Relaxed structures from a DFT study of an adlayer of MoCp on Mo(111)

They can include metastable forms and reference structures, such as a clean host or a free molecule. Learned potentials proposed many of the starting structures, and made any amorphous part.

A slab (C15H15Mo87), relaxed in rev-vdW-DF2 with the first 42 atoms held:
117
Lattice="11.7814 0 0 -5.8907 10.203 0 0 0 30" pbc="T T F"
Mo 9.257 0.486 6
Mo 1.683 1.943 6
Mo 5.891 3.401 6
Mo -1.683 4.859 6
Mo 2.525 6.316 6
Mo 6.732 7.774 6
Mo -0.841 9.231 6
Mo 6.732 0.972 6.909
Mo -0.841 2.429 6.909
Mo 3.366 3.887 6.909
Mo 7.574 5.344 6.909
Mo 0 6.802 6.909
Mo 4.208 8.26 6.909
Mo -3.366 9.717 6.909
Mo 0 0 7.818
Mo 4.208 1.458 7.818
Mo 8.415 2.915 7.818
Mo 0.842 4.373 7.818
Mo 5.049 5.83 7.818
Mo -2.525 7.288 7.818
Mo 1.683 8.745 7.818
Mo 9.257 0.486 8.727
Mo 1.683 1.943 8.727
Mo 5.891 3.401 8.727
Mo -1.683 4.859 8.727
Mo 2.525 6.316 8.727
Mo 6.732 7.774 8.727
Mo -0.841 9.231 8.727
Mo 6.732 0.972 9.636
Mo -0.841 2.429 9.636
Mo 3.366 3.887 9.636
Mo 7.574 5.344 9.636
Mo 0 6.802 9.636
Mo 4.208 8.26 9.636
Mo -3.366 9.717 9.636
Mo 0 0 10.545
Mo 4.208 1.458 10.545
Mo 8.415 2.915 10.545
Mo 0.842 4.373 10.545
Mo 5.049 5.83 10.545
Mo -2.525 7.288 10.545
Mo 1.683 8.745 10.545
Mo 9.26 0.491 11.475
Mo 1.683 1.942 11.477
Mo 5.887 3.403 11.461
Mo -1.686 4.86 11.479
Mo 2.524 6.321 11.459
Mo 6.736 7.768 11.461
Mo -0.838 9.226 11.481
Mo 6.742 0.964 12.38
Mo -0.841 2.434 12.387
Mo 3.357 3.872 12.38
Mo 7.588 5.342 12.391
Mo 0.005 6.789 12.372
Mo 4.205 8.265 12.377
Mo -3.363 9.714 12.391
Mo 4.203 1.448 13.29
Mo 8.395 2.921 13.304
Mo 0.841 4.399 13.291
Mo 5.055 5.825 13.316
Mo -2.51 7.283 13.305
Mo 1.675 8.727 13.299
Mo 5.893 10.191 13.28
Mo 2.547 6.288 14.145
Mo 5.882 3.412 14.167
Mo -1.67 4.835 14.237
Mo 6.717 7.771 14.18
Mo 9.277 0.498 14.254
Mo 1.639 1.979 14.268
Mo -0.833 9.212 14.251
Mo 6.736 0.965 15.035
Mo -0.848 2.449 15.037
Mo -3.373 9.691 15.039
Mo 3.37 3.843 15.084
Mo 7.607 5.355 15.107
Mo -0.013 6.801 15.134
Mo 4.193 8.277 15.075
Mo 4.21 1.452 15.797
Mo 8.375 2.896 15.823
Mo 1.73 8.787 15.81
Mo 5.89 10.2 15.814
Mo 0.873 4.359 15.936
Mo 5.047 5.816 15.94
Mo -2.594 7.304 15.865
Mo 2.521 6.256 16.654
Mo 5.896 3.296 16.777
Mo 6.683 7.905 16.813
C -0.751 6.729 17.273
C 0.524 7.455 17.615
C -0.484 5.331 17.681
H -1.677 7.204 17.744
H -1.271 4.581 17.762
H 0.464 8.54 17.828
H 0.501 0.432 18.31
H 6.057 0.677 18.439
C 0.772 5.255 18.354
C 1.351 6.582 18.456
C -5.276 9.554 18.471
C 5.974 1.752 18.584
H 4.384 8.837 18.634
H -3.049 9.326 18.643
H 3.748 2.083 18.682
C 4.759 2.493 18.691
C 7.066 2.663 18.722
C 5.446 8.621 18.709
C -4.036 8.874 18.703
H 8.122 2.392 18.753
C 5.099 3.863 18.923
H 1.101 4.394 18.939
C 6.522 3.964 18.952
C 6.029 7.367 19.042
C -4.331 7.527 19.049
H 4.382 4.664 19.078
H 7.103 4.865 19.111
H 5.483 6.469 19.308
H -3.598 6.767 19.311
H 2.001 6.924 19.267

A slab (C15H15Mo87), relaxed in rev-vdW-DF2 with the first 42 atoms held:
117
Lattice="11.7814 0 0 -5.8907 10.203 0 0 0 30" pbc="T T F"
Mo 9.257 0.486 6
Mo 1.683 1.943 6
Mo 5.891 3.401 6
Mo -1.683 4.859 6
Mo 2.525 6.316 6
Mo 6.732 7.774 6
Mo -0.841 9.231 6
Mo 6.732 0.972 6.909
Mo -0.841 2.429 6.909
Mo 3.366 3.887 6.909
Mo 7.574 5.344 6.909
Mo 0 6.802 6.909
Mo 4.208 8.26 6.909
Mo -3.366 9.717 6.909
Mo 0 0 7.818
Mo 4.208 1.458 7.818
Mo 8.415 2.915 7.818
Mo 0.842 4.373 7.818
Mo 5.049 5.83 7.818
Mo -2.525 7.288 7.818
Mo 1.683 8.745 7.818
Mo 9.257 0.486 8.727
Mo 1.683 1.943 8.727
Mo 5.891 3.401 8.727
Mo -1.683 4.859 8.727
Mo 2.525 6.316 8.727
Mo 6.732 7.774 8.727
Mo -0.841 9.231 8.727
Mo 6.732 0.972 9.636
Mo -0.841 2.429 9.636
Mo 3.366 3.887 9.636
Mo 7.574 5.344 9.636
Mo 0 6.802 9.636
Mo 4.208 8.26 9.636
Mo -3.366 9.717 9.636
Mo 0 0 10.545
Mo 4.208 1.458 10.545
Mo 8.415 2.915 10.545
Mo 0.842 4.373 10.545
Mo 5.049 5.83 10.545
Mo -2.525 7.288 10.545
Mo 1.683 8.745 10.545
Mo 9.261 0.491 11.479
Mo 1.681 1.943 11.477
Mo 5.888 3.402 11.46
Mo -1.687 4.857 11.48
Mo 2.528 6.318 11.464
Mo 6.736 7.77 11.463
Mo -0.839 9.229 11.475
Mo 6.74 0.965 12.38
Mo -0.848 2.429 12.392
Mo 3.354 3.875 12.38
Mo 7.588 5.338 12.392
Mo 0.005 6.789 12.359
Mo 4.205 8.271 12.38
Mo -3.372 9.72 12.383
Mo 4.203 1.45 13.284
Mo 8.396 2.91 13.311
Mo 0.844 4.391 13.296
Mo 5.058 5.828 13.308
Mo -2.5 7.284 13.31
Mo 1.675 8.73 13.288
Mo 5.888 10.201 13.283
Mo 2.559 6.305 14.125
Mo 5.882 3.412 14.165
Mo -1.674 4.826 14.237
Mo 6.722 7.768 14.175
Mo -0.828 9.233 14.201
Mo 9.243 0.475 14.269
Mo 1.63 1.989 14.271
Mo 6.721 0.945 15.045
Mo -3.375 9.705 15.024
Mo -0.854 2.451 15.052
Mo 3.363 3.841 15.076
Mo 7.61 5.348 15.101
Mo 0.032 6.79 15.123
Mo 4.211 8.296 15.077
Mo -0.001 0.002 15.819
Mo 4.206 1.453 15.795
Mo 8.37 2.905 15.829
Mo -2.597 7.337 15.815
Mo 0.844 4.407 15.932
Mo 5.046 5.826 15.939
Mo 1.654 8.713 15.903
Mo 2.637 6.285 16.653
Mo 5.881 3.283 16.776
Mo 6.704 7.918 16.81
C -0.29 6.069 17.387
C -0.038 7.543 17.363
H -1.31 5.695 17.561
H -0.875 8.231 17.574
C 0.849 5.435 18.101
C 1.268 7.766 18.059
H 0.503 0.411 18.346
H 5.835 0.654 18.43
C -5.228 9.537 18.488
C 5.843 1.732 18.573
H 0.748 4.484 18.636
C 1.717 6.491 18.611
H 1.5 8.703 18.58
H -2.988 9.389 18.559
H 8.041 2.193 18.718
H 3.655 2.251 18.693
C 4.697 2.571 18.703
C 7.011 2.55 18.704
H 4.468 8.736 18.732
C -3.954 8.9 18.656
C 5.541 8.562 18.76
C 5.152 3.907 18.931
C 6.579 3.89 18.947
C -4.184 7.538 18.993
H 7.234 4.741 19.103
H 4.505 4.764 19.092
C 6.184 7.328 19.052
H -3.413 6.8 19.205
H 5.687 6.408 19.33
H 2.374 6.389 19.477

A slab (C15H15Mo87), relaxed in rev-vdW-DF2 with the first 42 atoms held:
117
Lattice="11.7814 0 0 -5.8907 10.203 0 0 0 30" pbc="T T F"
Mo 9.257 0.486 6
Mo 1.683 1.943 6
Mo 5.891 3.401 6
Mo -1.683 4.859 6
Mo 2.525 6.316 6
Mo 6.732 7.774 6
Mo -0.841 9.231 6
Mo 6.732 0.972 6.909
Mo -0.841 2.429 6.909
Mo 3.366 3.887 6.909
Mo 7.574 5.344 6.909
Mo 0 6.802 6.909
Mo 4.208 8.26 6.909
Mo -3.366 9.717 6.909
Mo 0 0 7.818
Mo 4.208 1.458 7.818
Mo 8.415 2.915 7.818
Mo 0.842 4.373 7.818
Mo 5.049 5.83 7.818
Mo -2.525 7.288 7.818
Mo 1.683 8.745 7.818
Mo 9.257 0.486 8.727
Mo 1.683 1.943 8.727
Mo 5.891 3.401 8.727
Mo -1.683 4.859 8.727
Mo 2.525 6.316 8.727
Mo 6.732 7.774 8.727
Mo -0.841 9.231 8.727
Mo 6.732 0.972 9.636
Mo -0.841 2.429 9.636
Mo 3.366 3.887 9.636
Mo 7.574 5.344 9.636
Mo 0 6.802 9.636
Mo 4.208 8.26 9.636
Mo -3.366 9.717 9.636
Mo 0 0 10.545
Mo 4.208 1.458 10.545
Mo 8.415 2.915 10.545
Mo 0.842 4.373 10.545
Mo 5.049 5.83 10.545
Mo -2.525 7.288 10.545
Mo 1.683 8.745 10.545
Mo 9.256 0.489 11.459
Mo 1.685 1.943 11.483
Mo 5.889 3.403 11.458
Mo -1.682 4.853 11.462
Mo 2.525 6.313 11.476
Mo 6.734 7.778 11.478
Mo -0.844 9.233 11.47
Mo 6.727 0.964 12.38
Mo -0.822 2.426 12.396
Mo 3.372 3.878 12.373
Mo 7.567 5.354 12.379
Mo 0 6.798 12.38
Mo 4.216 8.252 12.381
Mo -3.371 9.715 12.387
Mo 11.762 0.002 13.306
Mo 4.217 1.48 13.307
Mo 8.42 2.912 13.319
Mo 0.856 4.368 13.299
Mo 5.034 5.813 13.289
Mo -2.527 7.278 13.273
Mo 1.677 8.742 13.287
Mo 5.917 3.407 14.149
Mo 9.256 0.493 14.163
Mo -1.702 4.856 14.179
Mo 2.54 6.312 14.212
Mo -0.881 9.243 14.247
Mo 1.693 1.923 14.274
Mo 6.726 7.766 14.267
Mo -0.003 6.774 15.028
Mo 4.198 8.247 15.04
Mo -3.377 9.72 15.033
Mo 6.724 0.937 15.084
Mo -0.812 2.443 15.107
Mo 3.349 3.885 15.132
Mo 7.581 5.374 15.086
Mo 4.246 1.399 15.834
Mo -2.509 7.289 15.817
Mo 1.673 8.761 15.792
Mo 5.856 10.19 15.829
Mo 8.417 2.916 15.939
Mo 0.771 4.403 15.855
Mo 5.077 5.843 15.908
Mo 5.896 3.414 16.649
Mo 9.28 0.396 16.773
Mo -1.718 5.011 16.823
C 2.676 4.208 17.269
C 3.596 3.08 17.64
C 3.437 5.422 17.63
H 1.639 4.111 17.735
H 2.96 6.4 17.685
H 3.151 2.092 17.867
H -1.925 7.787 18.248
C 4.646 5.057 18.301
C -1.85 6.707 18.432
C 4.693 3.612 18.452
H 3.799 8.07 18.54
H 7.786 6.062 18.601
H 0.37 6.408 18.632
C 3.639 9.139 18.634
C -2.94 5.816 18.692
C -0.633 5.992 18.691
H 5.743 9.933 18.697
C 4.669 10.128 18.688
H 1.402 9.32 18.809
C 2.38 9.798 18.762
C 8.523 0.993 18.926
C 9.934 1.193 18.888
H 5.259 5.75 18.881
H 10.455 2.138 18.97
H 7.762 1.755 19.072
C -2.402 4.554 19.065
C -0.977 4.669 19.08
H 5.175 3.082 19.278
H 8.802 3.682 19.35
H -0.27 3.899 19.378

A slab (C20H20Mo88), relaxed in rev-vdW-DF2 with the first 42 atoms held:
128
Lattice="11.7814 0 0 -5.8907 10.203 0 0 0 30" pbc="T T F"
Mo 9.257 0.486 6
Mo 1.683 1.943 6
Mo 5.891 3.401 6
Mo -1.683 4.859 6
Mo 2.525 6.316 6
Mo 6.732 7.774 6
Mo -0.841 9.231 6
Mo 6.732 0.972 6.909
Mo -0.841 2.429 6.909
Mo 3.366 3.887 6.909
Mo 7.574 5.344 6.909
Mo 0 6.802 6.909
Mo 4.208 8.26 6.909
Mo -3.366 9.717 6.909
Mo 0 0 7.818
Mo 4.208 1.458 7.818
Mo 8.415 2.915 7.818
Mo 0.842 4.373 7.818
Mo 5.049 5.83 7.818
Mo -2.525 7.288 7.818
Mo 1.683 8.745 7.818
Mo 9.257 0.486 8.727
Mo 1.683 1.943 8.727
Mo 5.891 3.401 8.727
Mo -1.683 4.859 8.727
Mo 2.525 6.316 8.727
Mo 6.732 7.774 8.727
Mo -0.841 9.231 8.727
Mo 6.732 0.972 9.636
Mo -0.841 2.429 9.636
Mo 3.366 3.887 9.636
Mo 7.574 5.344 9.636
Mo 0 6.802 9.636
Mo 4.208 8.26 9.636
Mo -3.366 9.717 9.636
Mo 0 0 10.545
Mo 4.208 1.458 10.545
Mo 8.415 2.915 10.545
Mo 0.842 4.373 10.545
Mo 5.049 5.83 10.545
Mo -2.525 7.288 10.545
Mo 1.683 8.745 10.545
Mo 9.261 0.488 11.489
Mo 1.676 1.942 11.461
Mo 5.888 3.402 11.463
Mo -1.677 4.848 11.483
Mo 2.531 6.322 11.469
Mo 6.731 7.772 11.467
Mo -0.839 9.235 11.476
Mo 6.741 0.982 12.372
Mo -0.829 2.413 12.367
Mo 3.353 3.888 12.371
Mo 7.58 5.333 12.381
Mo 0.011 6.807 12.372
Mo 4.206 8.269 12.39
Mo -3.369 9.707 12.373
Mo 4.215 1.451 13.284
Mo 8.405 2.903 13.295
Mo 0.84 4.359 13.292
Mo 5.054 5.836 13.321
Mo -2.526 7.276 13.259
Mo 1.68 8.767 13.298
Mo 5.889 10.193 13.322
Mo 1.689 1.914 14.138
Mo 9.279 0.476 14.241
Mo 5.847 3.412 14.153
Mo -1.667 4.83 14.214
Mo 2.536 6.331 14.175
Mo 6.727 7.775 14.195
Mo -0.855 9.251 14.199
Mo 0.029 6.823 15.036
Mo 6.756 0.979 15.109
Mo -0.88 2.423 15.109
Mo 3.323 3.917 15.106
Mo 7.604 5.312 15.074
Mo 4.182 8.255 15.122
Mo -3.354 9.665 15.086
Mo -2.501 7.265 15.798
Mo 8.346 2.975 15.872
Mo 0.925 4.424 15.865
Mo 1.671 8.718 15.853
Mo 4.111 1.484 15.971
Mo 5.037 5.836 15.958
Mo -5.813 10.139 16.023
Mo 1.646 1.9 16.69
Mo 5.811 3.406 16.701
Mo 2.43 6.37 16.879
Mo 6.942 7.651 16.858
C 10.231 2.516 17.211
C 6.646 0.261 17.261
C 5.2 0.292 17.616
H 9.675 0.354 17.636
C 10.475 1.094 17.567
C -0.254 3.196 17.564
C 7.157 1.607 17.715
H 9.374 3.066 17.715
H -1.284 9.589 17.695
H 1.345 9.626 17.743
H -0.324 4.282 17.764
H 8.179 1.632 18.091
H -1.931 7.896 18.138
H -3.008 5.425 18.154
C -0.079 0.995 18.321
C -2.984 7.664 18.349
C 4.91 1.49 18.355
C -3.524 6.345 18.421
C 0.504 2.319 18.472
C 6.123 2.263 18.522
H 3.36 8.552 18.85
C 3.557 6.323 18.948
C 6.939 6.441 18.941
C 1.481 7.314 18.883
C 2.882 7.576 18.878
H 0.678 8.047 18.91
C -3.967 8.573 18.863
H 0.138 0.169 18.993
H 4.023 1.637 18.972
H 2.787 4.225 19.046
C 2.579 5.29 19
C 1.297 5.905 18.962
H 4.624 6.186 18.992
H -3.817 9.642 18.973
H 0.337 5.414 19.081
H 6.318 5.581 19.17
C 6.67 7.815 19.237
H 1.077 2.655 19.339
H 6.333 2.91 19.379
H 5.765 8.198 19.702

A slab (C20H20Mo88), relaxed in rev-vdW-DF2 with the first 42 atoms held:
128
Lattice="11.7814 0 0 -5.8907 10.203 0 0 0 30" pbc="T T F"
Mo 9.257 0.486 6
Mo 1.683 1.943 6
Mo 5.891 3.401 6
Mo -1.683 4.859 6
Mo 2.525 6.316 6
Mo 6.732 7.774 6
Mo -0.841 9.231 6
Mo 6.732 0.972 6.909
Mo -0.841 2.429 6.909
Mo 3.366 3.887 6.909
Mo 7.574 5.344 6.909
Mo 0 6.802 6.909
Mo 4.208 8.26 6.909
Mo -3.366 9.717 6.909
Mo 0 0 7.818
Mo 4.208 1.458 7.818
Mo 8.415 2.915 7.818
Mo 0.842 4.373 7.818
Mo 5.049 5.83 7.818
Mo -2.525 7.288 7.818
Mo 1.683 8.745 7.818
Mo 9.257 0.486 8.727
Mo 1.683 1.943 8.727
Mo 5.891 3.401 8.727
Mo -1.683 4.859 8.727
Mo 2.525 6.316 8.727
Mo 6.732 7.774 8.727
Mo -0.841 9.231 8.727
Mo 6.732 0.972 9.636
Mo -0.841 2.429 9.636
Mo 3.366 3.887 9.636
Mo 7.574 5.344 9.636
Mo 0 6.802 9.636
Mo 4.208 8.26 9.636
Mo -3.366 9.717 9.636
Mo 0 0 10.545
Mo 4.208 1.458 10.545
Mo 8.415 2.915 10.545
Mo 0.842 4.373 10.545
Mo 5.049 5.83 10.545
Mo -2.525 7.288 10.545
Mo 1.683 8.745 10.545
Mo 9.253 0.488 11.482
Mo 1.678 1.951 11.465
Mo 5.894 3.395 11.458
Mo -1.68 4.859 11.469
Mo 2.525 6.311 11.464
Mo 6.73 7.769 11.476
Mo -0.838 9.24 11.479
Mo 6.732 0.98 12.375
Mo -0.851 2.433 12.384
Mo 3.367 3.875 12.376
Mo 7.577 5.34 12.379
Mo 0.004 6.803 12.39
Mo 4.203 8.263 12.389
Mo -3.374 9.715 12.38
Mo 11.775 0.004 13.269
Mo 4.214 1.466 13.304
Mo 8.415 2.91 13.31
Mo 0.842 4.381 13.338
Mo 5.051 5.81 13.294
Mo -2.518 7.285 13.262
Mo 1.672 8.747 13.276
Mo 5.907 3.403 14.148
Mo 9.243 0.51 14.225
Mo 1.658 1.958 14.169
Mo -1.688 4.852 14.2
Mo 2.536 6.29 14.181
Mo 6.721 7.758 14.246
Mo -0.843 9.25 14.237
Mo 4.168 8.274 15.015
Mo -3.388 9.731 15.031
Mo 6.748 0.931 15.121
Mo -0.841 2.435 15.103
Mo 3.367 3.87 15.128
Mo 7.609 5.361 15.085
Mo 0.022 6.829 15.088
Mo 0 0.01 15.788
Mo -2.547 7.312 15.794
Mo 1.685 8.657 15.825
Mo 4.103 1.513 15.879
Mo 5.053 5.762 15.89
Mo 8.421 3 16.009
Mo 0.835 4.388 15.987
Mo 5.937 3.365 16.691
Mo 1.601 1.828 16.827
Mo 2.68 6.358 16.848
Mo -1.73 5.063 16.852
C 7.024 0.251 17.224
C 8.132 1.182 17.532
H 9.162 0.828 17.593
C 5.79 1.021 17.609
H 1.181 9.429 17.717
H 4.871 0.447 17.83
H 5.505 7.076 18.005
H -3.503 7.394 18.068
H -0.79 7.719 18.191
C 7.62 2.309 18.278
C -2.757 6.625 18.323
C 4.475 6.846 18.309
H -5.458 9.517 18.297
C -1.344 6.815 18.442
H 3.536 8.885 18.438
C 0.857 0.311 18.466
C 6.185 2.143 18.465
H -0.951 1.651 18.558
C 3.439 7.809 18.563
C 2.237 0.588 18.745
C 0.123 1.521 18.663
H 4.554 4.638 18.736
C 3.987 5.568 18.724
H -2.859 10.051 18.744
C -3.067 5.315 18.809
H 8.232 2.901 18.948
H 7.709 4.914 18.877
C 1.046 2.543 19.016
C -0.789 5.612 18.963
C 2.351 1.966 19.083
C 2.321 7.116 19.104
H 0.774 3.564 19.242
C -1.853 4.697 19.217
H 0.257 5.468 19.185
C 2.653 5.729 19.179
H 5.635 2.481 19.348
H 3.264 2.483 19.363
H 1.395 7.57 19.448
H 2.061 4.939 19.623
H -1.743 3.719 19.68

A slab (C20H20Mo88), relaxed in rev-vdW-DF2 with the first 42 atoms held:
128
Lattice="11.7814 0 0 -5.8907 10.203 0 0 0 30" pbc="T T F"
Mo 9.257 0.486 6
Mo 1.683 1.943 6
Mo 5.891 3.401 6
Mo -1.683 4.859 6
Mo 2.525 6.316 6
Mo 6.732 7.774 6
Mo -0.841 9.231 6
Mo 6.732 0.972 6.909
Mo -0.841 2.429 6.909
Mo 3.366 3.887 6.909
Mo 7.574 5.344 6.909
Mo 0 6.802 6.909
Mo 4.208 8.26 6.909
Mo -3.366 9.717 6.909
Mo 0 0 7.818
Mo 4.208 1.458 7.818
Mo 8.415 2.915 7.818
Mo 0.842 4.373 7.818
Mo 5.049 5.83 7.818
Mo -2.525 7.288 7.818
Mo 1.683 8.745 7.818
Mo 9.257 0.486 8.727
Mo 1.683 1.943 8.727
Mo 5.891 3.401 8.727
Mo -1.683 4.859 8.727
Mo 2.525 6.316 8.727
Mo 6.732 7.774 8.727
Mo -0.841 9.231 8.727
Mo 6.732 0.972 9.636
Mo -0.841 2.429 9.636
Mo 3.366 3.887 9.636
Mo 7.574 5.344 9.636
Mo 0 6.802 9.636
Mo 4.208 8.26 9.636
Mo -3.366 9.717 9.636
Mo 0 0 10.545
Mo 4.208 1.458 10.545
Mo 8.415 2.915 10.545
Mo 0.842 4.373 10.545
Mo 5.049 5.83 10.545
Mo -2.525 7.288 10.545
Mo 1.683 8.745 10.545
Mo 9.252 0.492 11.47
Mo 1.684 1.937 11.458
Mo 5.893 3.398 11.465
Mo -1.683 4.855 11.466
Mo 2.521 6.313 11.473
Mo 6.734 7.782 11.48
Mo -0.847 9.234 11.484
Mo 6.728 0.974 12.388
Mo -0.849 2.413 12.38
Mo 3.365 3.882 12.372
Mo 7.583 5.348 12.385
Mo -0.008 6.81 12.389
Mo 4.202 8.255 12.38
Mo -3.367 9.721 12.376
Mo 4.196 1.461 13.301
Mo 8.414 2.916 13.335
Mo 0.837 4.353 13.294
Mo 5.051 5.83 13.257
Mo -2.54 7.289 13.284
Mo 1.677 8.745 13.267
Mo 5.894 10.193 13.311
Mo 1.654 1.929 14.14
Mo 9.258 0.484 14.195
Mo 5.906 3.42 14.176
Mo -1.677 4.831 14.182
Mo 2.517 6.315 14.242
Mo 6.724 7.792 14.227
Mo -0.858 9.247 14.245
Mo -0.042 6.809 15.029
Mo 4.19 8.26 15.039
Mo 6.722 0.98 15.091
Mo -0.867 2.418 15.133
Mo 3.397 3.886 15.058
Mo 7.588 5.373 15.094
Mo -3.356 9.682 15.126
Mo 5.028 5.839 15.799
Mo -2.503 7.213 15.836
Mo 1.665 8.739 15.794
Mo 4.233 1.575 15.87
Mo 0.823 4.3 15.879
Mo 11.716 0.04 16.021
Mo 8.392 2.923 15.985
Mo 1.673 1.913 16.668
Mo 9.135 0.321 16.847
Mo 5.809 3.561 16.846
Mo -1.578 4.87 16.841
C -3.223 8.96 17.247
C 3.228 0.108 17.591
C -4.658 9.069 17.601
H -2.667 8.098 17.735
H 6.503 8.178 17.715
H 4.314 0.203 17.788
H 4.039 5.909 17.985
H 2.356 7.792 18.137
H 1.178 5.373 18.239
H 0.528 9.805 18.236
C 1.002 0.112 18.301
C 4.703 5.073 18.27
C 2.267 0.82 18.439
C 2.559 8.842 18.377
C 0.121 5.172 18.452
H 6.723 6.045 18.474
C 1.592 9.891 18.457
H 3.231 3.412 18.559
C 4.256 3.76 18.642
C 6.092 5.169 18.603
H 0.049 2.931 18.669
C -0.457 3.893 18.722
C -0.883 6.165 18.705
H -0.723 7.239 18.662
C 3.817 9.364 18.823
C 8.148 0.858 18.929
H 4.724 8.78 18.945
H 0.174 0.283 18.98
H 7.669 1.811 19.1
C 6.501 3.913 19.125
C -1.817 4.088 19.081
C -2.076 5.493 19.095
C 9.509 0.525 19.186
C 5.366 3.047 19.164
H 2.535 1.428 19.307
H 9.287 3.292 19.36
H -3.006 5.97 19.392
H 7.483 3.706 19.525
H 10.251 1.197 19.609
H 5.347 2.036 19.566

A slab (C20H20Mo88), relaxed in rev-vdW-DF2 with the first 42 atoms held:
128
Lattice="11.7814 0 0 -5.8907 10.203 0 0 0 30" pbc="T T F"
Mo 9.257 0.486 6
Mo 1.683 1.943 6
Mo 5.891 3.401 6
Mo -1.683 4.859 6
Mo 2.525 6.316 6
Mo 6.732 7.774 6
Mo -0.841 9.231 6
Mo 6.732 0.972 6.909
Mo -0.841 2.429 6.909
Mo 3.366 3.887 6.909
Mo 7.574 5.344 6.909
Mo 0 6.802 6.909
Mo 4.208 8.26 6.909
Mo -3.366 9.717 6.909
Mo 0 0 7.818
Mo 4.208 1.458 7.818
Mo 8.415 2.915 7.818
Mo 0.842 4.373 7.818
Mo 5.049 5.83 7.818
Mo -2.525 7.288 7.818
Mo 1.683 8.745 7.818
Mo 9.257 0.486 8.727
Mo 1.683 1.943 8.727
Mo 5.891 3.401 8.727
Mo -1.683 4.859 8.727
Mo 2.525 6.316 8.727
Mo 6.732 7.774 8.727
Mo -0.841 9.231 8.727
Mo 6.732 0.972 9.636
Mo -0.841 2.429 9.636
Mo 3.366 3.887 9.636
Mo 7.574 5.344 9.636
Mo 0 6.802 9.636
Mo 4.208 8.26 9.636
Mo -3.366 9.717 9.636
Mo 0 0 10.545
Mo 4.208 1.458 10.545
Mo 8.415 2.915 10.545
Mo 0.842 4.373 10.545
Mo 5.049 5.83 10.545
Mo -2.525 7.288 10.545
Mo 1.683 8.745 10.545
Mo 9.252 0.491 11.47
Mo 1.685 1.937 11.458
Mo 5.894 3.398 11.465
Mo -1.682 4.854 11.466
Mo 2.522 6.313 11.473
Mo 6.735 7.781 11.48
Mo -0.846 9.234 11.484
Mo 6.729 0.974 12.388
Mo -0.847 2.412 12.38
Mo 3.367 3.882 12.373
Mo 7.584 5.348 12.385
Mo -0.007 6.809 12.388
Mo 4.203 8.254 12.381
Mo -3.367 9.721 12.376
Mo 4.198 1.46 13.301
Mo 8.416 2.915 13.335
Mo 0.839 4.353 13.293
Mo 5.053 5.829 13.26
Mo -2.538 7.289 13.283
Mo 1.678 8.745 13.266
Mo 5.895 10.193 13.311
Mo 1.656 1.928 14.14
Mo 9.26 0.484 14.194
Mo 5.908 3.419 14.176
Mo -1.674 4.83 14.181
Mo 2.519 6.314 14.242
Mo 6.725 7.791 14.227
Mo -0.856 9.247 14.244
Mo -0.04 6.808 15.027
Mo 4.192 8.259 15.039
Mo 6.725 0.979 15.091
Mo -0.864 2.417 15.133
Mo 3.399 3.886 15.06
Mo 7.592 5.372 15.094
Mo -3.355 9.681 15.126
Mo 5.029 5.837 15.8
Mo -2.5 7.211 15.835
Mo 1.668 8.739 15.793
Mo 4.235 1.574 15.87
Mo 0.827 4.3 15.879
Mo 11.718 0.04 16.02
Mo 8.396 2.922 15.984
Mo 1.676 1.913 16.669
Mo 9.139 0.321 16.848
Mo 5.818 3.559 16.842
Mo -1.569 4.87 16.842
C -3.216 8.956 17.243
C 3.234 0.104 17.589
C -4.652 9.064 17.593
H -2.662 8.092 17.733
H 6.51 8.173 17.705
H 4.319 0.198 17.785
H 4.048 5.889 18.014
H 2.334 7.794 18.118
H 1.188 5.427 18.222
C 1.007 0.105 18.295
C 4.722 5.06 18.288
H 0.535 9.832 18.253
C 2.272 0.815 18.436
C 0.138 5.203 18.444
C 2.553 8.84 18.366
H 6.738 6.046 18.459
C 1.601 9.9 18.467
H 3.27 3.385 18.594
C 6.116 5.165 18.595
H 0.119 2.961 18.666
C 4.293 3.742 18.662
C -0.411 3.912 18.713
C -0.886 6.173 18.705
H -0.749 7.25 18.667
C 3.822 9.34 18.807
C 8.176 0.853 18.946
H 4.723 8.743 18.915
H 0.181 0.272 18.978
H 7.713 1.808 19.138
C 6.545 3.91 19.103
C -1.773 4.075 19.081
C -2.062 5.474 19.101
C 9.534 0.499 19.187
C 5.417 3.035 19.161
H 2.54 1.415 19.309
H 9.352 3.264 19.365
H -2.999 5.93 19.406
H 7.539 3.709 19.477
H 10.287 1.158 19.611
H 5.412 2.023 19.558
